Relaxed structures from a DFT study of Al(N(CH3)2)(C2H5) adsorbed on Al/Sc-terminated Al3Sc(111)

They can include metastable forms and reference structures, such as a clean host or a free molecule. Learned potentials proposed many of the starting structures, and made any amorphous part.

A slab (Al49C4H11NSc16), relaxed in rev-vdW-DF2 with the first 32 atoms held:
81
Lattice="11.5808 0 0 -5.7904 10.0292 0 0 0 25" pbc="T T F"
Sc 0 0 6
Al 2.895 0 6
Sc 5.79 0 6
Al 8.686 0 6
Al -1.448 2.507 6
Al 1.448 2.507 6
Al 4.343 2.507 6
Al 7.238 2.507 6
Sc -2.895 5.015 6
Al 0 5.015 6
Sc 2.895 5.015 6
Al 5.79 5.015 6
Al -4.343 7.522 6
Al -1.448 7.522 6
Al 1.448 7.522 6
Al 4.343 7.522 6
Al 1.448 0.836 8.364
Al 4.343 0.836 8.364
Al 7.238 0.836 8.364
Al 10.133 0.836 8.364
Sc 0 3.343 8.364
Al 2.895 3.343 8.364
Sc 5.79 3.343 8.364
Al 8.686 3.343 8.364
Al -1.448 5.85 8.364
Al 1.448 5.85 8.364
Al 4.343 5.85 8.364
Al 7.238 5.85 8.364
Sc -2.895 8.358 8.364
Al 0 8.358 8.364
Sc 2.895 8.358 8.364
Al 5.79 8.358 8.364
Sc 2.9 1.67 10.706
Sc 8.681 1.674 10.72
Sc -0.005 6.689 10.706
Sc 5.794 6.683 10.706
Al -0.002 1.684 10.813
Al 5.789 1.7 10.764
Al -1.424 4.177 10.756
Al 1.418 4.165 10.758
Al 4.375 4.16 10.759
Al 7.213 4.165 10.763
Al -2.899 6.727 10.774
Al 2.893 6.719 10.757
Al -4.344 9.194 10.801
Al -1.484 9.177 10.774
Al 1.461 9.174 10.756
Al 4.33 9.189 10.813
Sc 2.901 5.011 13.041
Sc 5.791 -0.001 13.062
Sc -2.894 5.014 13.061
Al 7.229 2.513 13.203
Al -1.408 2.581 13.191
Al 1.469 2.562 13.164
Al 0.005 5.01 13.229
Al -4.291 7.515 13.201
Al 1.454 7.52 13.229
Al 4.306 7.476 13.163
Al -2.864 9.988 13.2
Al 2.851 9.959 13.194
Sc 11.577 0.001 13.317
Al 4.366 2.523 13.255
Al 5.788 4.987 13.255
Al -1.448 7.522 13.268
Al 9.819 1.022 15.351
N 11.465 0.063 15.633
H 1.014 1.85 15.912
H 4.674 8.229 15.912
H 1.906 0.349 16.262
C 0.918 0.841 16.341
H 6.42 8.191 16.261
C 5.506 8.809 16.341
H 6.846 1.851 16.403
H 7.803 3.335 16.455
C 8.922 1.544 17.041
C 7.637 2.373 16.966
H 0.675 0.942 17.418
H 5.298 8.971 17.417
H 8.736 0.599 17.585
H 9.688 2.078 17.633
H 7.233 2.598 17.967

A slab (Al49C4H11NSc16), relaxed in rev-vdW-DF2 with the first 32 atoms held:
81
Lattice="11.5808 0 0 -5.7904 10.0292 0 0 0 25" pbc="T T F"
Sc 0 0 6
Al 2.895 0 6
Sc 5.79 0 6
Al 8.686 0 6
Al -1.448 2.507 6
Al 1.448 2.507 6
Al 4.343 2.507 6
Al 7.238 2.507 6
Sc -2.895 5.015 6
Al 0 5.015 6
Sc 2.895 5.015 6
Al 5.79 5.015 6
Al -4.343 7.522 6
Al -1.448 7.522 6
Al 1.448 7.522 6
Al 4.343 7.522 6
Al 1.448 0.836 8.364
Al 4.343 0.836 8.364
Al 7.238 0.836 8.364
Al 10.133 0.836 8.364
Sc 0 3.343 8.364
Al 2.895 3.343 8.364
Sc 5.79 3.343 8.364
Al 8.686 3.343 8.364
Al -1.448 5.85 8.364
Al 1.448 5.85 8.364
Al 4.343 5.85 8.364
Al 7.238 5.85 8.364
Sc -2.895 8.358 8.364
Al 0 8.358 8.364
Sc 2.895 8.358 8.364
Al 5.79 8.358 8.364
Sc 2.883 1.67 10.71
Sc 8.682 1.668 10.71
Sc -0.001 6.69 10.704
Sc 5.781 6.693 10.702
Al -0.005 1.707 10.762
Al 5.776 1.703 10.768
Al -1.452 4.187 10.794
Al 1.4 4.16 10.781
Al 4.353 4.161 10.764
Al 7.213 4.167 10.825
Al -2.894 6.691 10.798
Al 2.889 6.718 10.764
Al -4.324 9.181 10.755
Al -1.49 9.169 10.775
Al 1.465 9.18 10.757
Al 4.306 9.175 10.767
Sc 0.001 0.006 13.051
Al -1.383 2.504 13.147
Sc 2.888 5.017 13.071
Al -4.327 7.589 13.145
Sc -0.004 10.02 13.06
Al 7.293 2.403 13.205
Al 4.359 2.522 13.198
Al 0.016 4.996 13.216
Al 5.731 5.104 13.159
Al -1.45 7.55 13.221
Al 1.457 7.535 13.246
Al 4.313 7.544 13.235
Al -2.899 10.015 13.249
Al 2.889 9.98 13.223
Al 1.44 2.514 13.267
Sc 8.667 5.009 13.323
Al 6.835 3.986 15.293
N 8.487 4.918 15.633
H 9.614 3.13 15.909
H 7.486 6.78 15.906
H 3.766 4.244 16.163
H -1.099 4.625 16.336
H -2.365 6.801 16.33
C -2.085 4.126 16.362
C -3.285 6.187 16.359
H 5.453 2.479 16.832
C 5.718 3.549 16.875
C 4.445 4.399 17.02
H 4.668 5.477 17.061
H 9.209 3.994 17.424
H 8.042 6.005 17.423
H 6.359 3.67 17.768
H 3.88 4.143 17.931

A slab (Al49C4H11NSc16), relaxed in rev-vdW-DF2 with the first 32 atoms held:
81
Lattice="11.5808 0 0 -5.7904 10.0292 0 0 0 25" pbc="T T F"
Sc 0 0 6
Al 2.895 0 6
Sc 5.79 0 6
Al 8.686 0 6
Al -1.448 2.507 6
Al 1.448 2.507 6
Al 4.343 2.507 6
Al 7.238 2.507 6
Sc -2.895 5.015 6
Al 0 5.015 6
Sc 2.895 5.015 6
Al 5.79 5.015 6
Al -4.343 7.522 6
Al -1.448 7.522 6
Al 1.448 7.522 6
Al 4.343 7.522 6
Al 1.448 0.836 8.364
Al 4.343 0.836 8.364
Al 7.238 0.836 8.364
Al 10.133 0.836 8.364
Sc 0 3.343 8.364
Al 2.895 3.343 8.364
Sc 5.79 3.343 8.364
Al 8.686 3.343 8.364
Al -1.448 5.85 8.364
Al 1.448 5.85 8.364
Al 4.343 5.85 8.364
Al 7.238 5.85 8.364
Sc -2.895 8.358 8.364
Al 0 8.358 8.364
Sc 2.895 8.358 8.364
Al 5.79 8.358 8.364
Sc 2.897 1.675 10.709
Sc 8.679 1.676 10.704
Sc 0.004 6.684 10.71
Sc 5.786 6.681 10.703
Al -0.007 1.675 10.802
Al 5.79 1.701 10.76
Al -1.418 4.156 10.771
Al 1.415 4.162 10.762
Al 4.37 4.162 10.762
Al 7.212 4.164 10.761
Al -2.888 6.714 10.764
Al 2.893 6.723 10.761
Al -4.327 9.185 10.826
Al -1.47 9.172 10.767
Al 1.483 9.179 10.77
Al 4.335 9.198 10.801
Sc 2.888 5.019 13.046
Sc 5.798 0.005 13.06
Sc 8.684 5.011 13.064
Al 2.947 0.096 13.195
Al -1.447 2.545 13.218
Al 4.374 2.538 13.23
Al 1.429 2.571 13.159
Al 5.778 4.978 13.229
Al 7.181 7.436 13.165
Al -1.455 7.529 13.21
Al 1.458 7.54 13.249
Al 4.281 7.505 13.158
Al 2.866 10.011 13.216
Al 7.231 2.514 13.257
Al -0.011 5 13.251
Sc -5.778 10.022 13.331
Al -3.967 8.954 15.293
N -5.603 9.913 15.637
H 1.173 1.753 15.912
H 4.864 8.116 15.913
H -2.762 6.141 16.212
H -0.556 1.758 16.341
H 3.986 9.604 16.345
C 0.37 1.153 16.366
C 4.977 9.112 16.367
H -1.953 8.469 16.794
C -3.023 8.213 16.874
H 7.337 6.4 17.147
C -3.186 6.697 17.066
H 0.629 0.97 17.428
H 5.268 8.981 17.429
H -3.401 8.752 17.762
H -2.671 6.339 17.973

A slab (Al49C4H11NSc16), relaxed in rev-vdW-DF2 with the first 32 atoms held:
81
Lattice="11.5808 0 0 -5.7904 10.0292 0 0 0 25" pbc="T T F"
Sc 0 0 6
Al 2.895 0 6
Sc 5.79 0 6
Al 8.686 0 6
Al -1.448 2.507 6
Al 1.448 2.507 6
Al 4.343 2.507 6
Al 7.238 2.507 6
Sc -2.895 5.015 6
Al 0 5.015 6
Sc 2.895 5.015 6
Al 5.79 5.015 6
Al -4.343 7.522 6
Al -1.448 7.522 6
Al 1.448 7.522 6
Al 4.343 7.522 6
Al 1.448 0.836 8.364
Al 4.343 0.836 8.364
Al 7.238 0.836 8.364
Al 10.133 0.836 8.364
Sc 0 3.343 8.364
Al 2.895 3.343 8.364
Sc 5.79 3.343 8.364
Al 8.686 3.343 8.364
Al -1.448 5.85 8.364
Al 1.448 5.85 8.364
Al 4.343 5.85 8.364
Al 7.238 5.85 8.364
Sc -2.895 8.358 8.364
Al 0 8.358 8.364
Sc 2.895 8.358 8.364
Al 5.79 8.358 8.364
Sc 2.899 1.669 10.71
Sc 8.684 1.668 10.711
Sc 0.003 6.689 10.711
Sc 5.784 6.69 10.705
Al 0.007 1.699 10.761
Al 5.789 1.708 10.761
Al -1.429 4.168 10.832
Al 1.427 4.159 10.762
Al 4.378 4.164 10.767
Al 7.232 4.183 10.799
Al -2.901 6.689 10.799
Al 2.895 6.717 10.759
Al -4.312 9.17 10.767
Al -1.48 9.176 10.761
Al 1.475 9.177 10.762
Al 4.316 9.179 10.759
Sc 5.784 0.004 13.046
Sc 2.9 5.018 13.055
Sc 5.79 10.023 13.055
Al 10.08 2.42 13.202
Al 1.433 2.516 13.192
Al 4.353 2.525 13.249
Al 7.176 2.491 13.159
Al 5.756 4.994 13.21
Al 0.049 5.103 13.204
Al -4.342 7.562 13.21
Al -1.465 7.584 13.159
Al 1.478 7.55 13.232
Al -2.905 10.012 13.248
Al 2.886 9.989 13.232
Sc -2.888 5.011 13.322
Al 4.334 7.527 13.256
Al -1.105 3.976 15.32
N -2.752 4.933 15.629
H 7.705 3.143 15.911
H -1.752 6.796 15.911
C 7.808 4.148 16.348
H 6.819 4.64 16.292
C -2.574 6.208 16.349
H -3.491 6.824 16.293
H 0.957 1.679 16.388
H 1.888 3.18 16.369
C 1.103 2.634 16.917
C -0.196 3.44 16.999
H 8.072 4.037 17.419
H -2.345 6.034 17.419
H -0.954 2.882 17.58
H -0.027 4.378 17.56
H 1.505 2.398 17.916
